Trigonal NaBaLaBr6 from first principles

NaBaLaBr6 was modelled from NaSrLaBr6 (P3; itself a constructed crystal) by replacing Sr by Ba.

r2SCAN: meta-GGA DFT (our DFT code), gave the structure
G0W0@r2SCAN: many-body GW (VASP), at the r2SCAN geometry
PBEsol: plane-wave DFT (our DFT code), relaxed for itself

Computing times, on virtual CPUs of a shared AMD EPYC server
Method | k-points | One run
r2SCAN (our DFT code) | 4×4×6 | 63 s on 1 CPU
PBEsol (our DFT code) | 4×4×6 | 35 s on 1 CPU
MS2 (GPAW) | 4×4×6 | not given
DD-RSH-CAM (VASP) | 2×2×3 | not given
HSE06 (our DFT code) | 2×2×4 | 69 s on 1 CPU
G0W0@r2SCAN (VASP) | 2×2×4 | not given
evGW@r2SCAN (VASP) | 2×2×4 | not given
G0W0+BSE (VASP) | 3×3×5 | not given
One run is the wall time to compute the 9-atom cell from scratch, at fixed geometry with those k-points, plus any analysis of its bands, orbitals and charges, which differs between methods. One run of DD-RSH-CAM (VASP) leaves out the run for its permittivity. Semilocal runs correct the energies, forces and stresses of HSE06 (our DFT code) for a coarse k-mesh, and a single run's time leaves them out. The time of a method with +BSE in its name includes its semilocal bands and screening, but not the run whose gap it borrows.

The G0W0@r2SCAN gap is rough, as its basis and k-mesh aren't fully converged. The formation energy's elemental references include the Br2 molecule.

The crystal is trigonal (P3). Its primitive cell in JSON:
{"lattice_angstrom": [[8.1735, 0.0, 0.0], [-4.0867, 7.0785, 0.0], [0.0, 0.0, 4.8006]], "species": ["Na", "Br", "Br", "Br", "Br", "Br", "Br", "Ba", "La"], "fractional": [[0.0, 0.0, 0.0115], [0.0653, 0.6983, 0.7419], [0.3017, 0.367, 0.7419], [0.633, 0.9347, 0.7419], [0.3943, 0.0973, 0.2404], [0.9027, 0.297, 0.2404], [0.703, 0.6057, 0.2404], [0.3333, 0.6667, 0.2417], [0.6667, 0.3333, 0.7436]]}

Method | Band gap (eV) | Formation energy (eV/atom) | Volume per atom (Å³) | Mean static permittivity
r2SCAN | 3.49 | −2.387 | 30.86 | 10.1
G0W0@r2SCAN | 6.41 | n/a | n/a | n/a
PBEsol | 3.11 | −2.148 | 29.50 | 10.1

In r2SCAN the gap is nearly direct; the valence edge is mainly Br p; the conduction edge is mainly La f. evGW@r2SCAN tends to overestimate gaps. The self-consistent evGW@r2SCAN in the program VASP gives a band gap of 7.07 eV.

At 0 K, r2SCAN finds no imaginary vibration at the zone centre.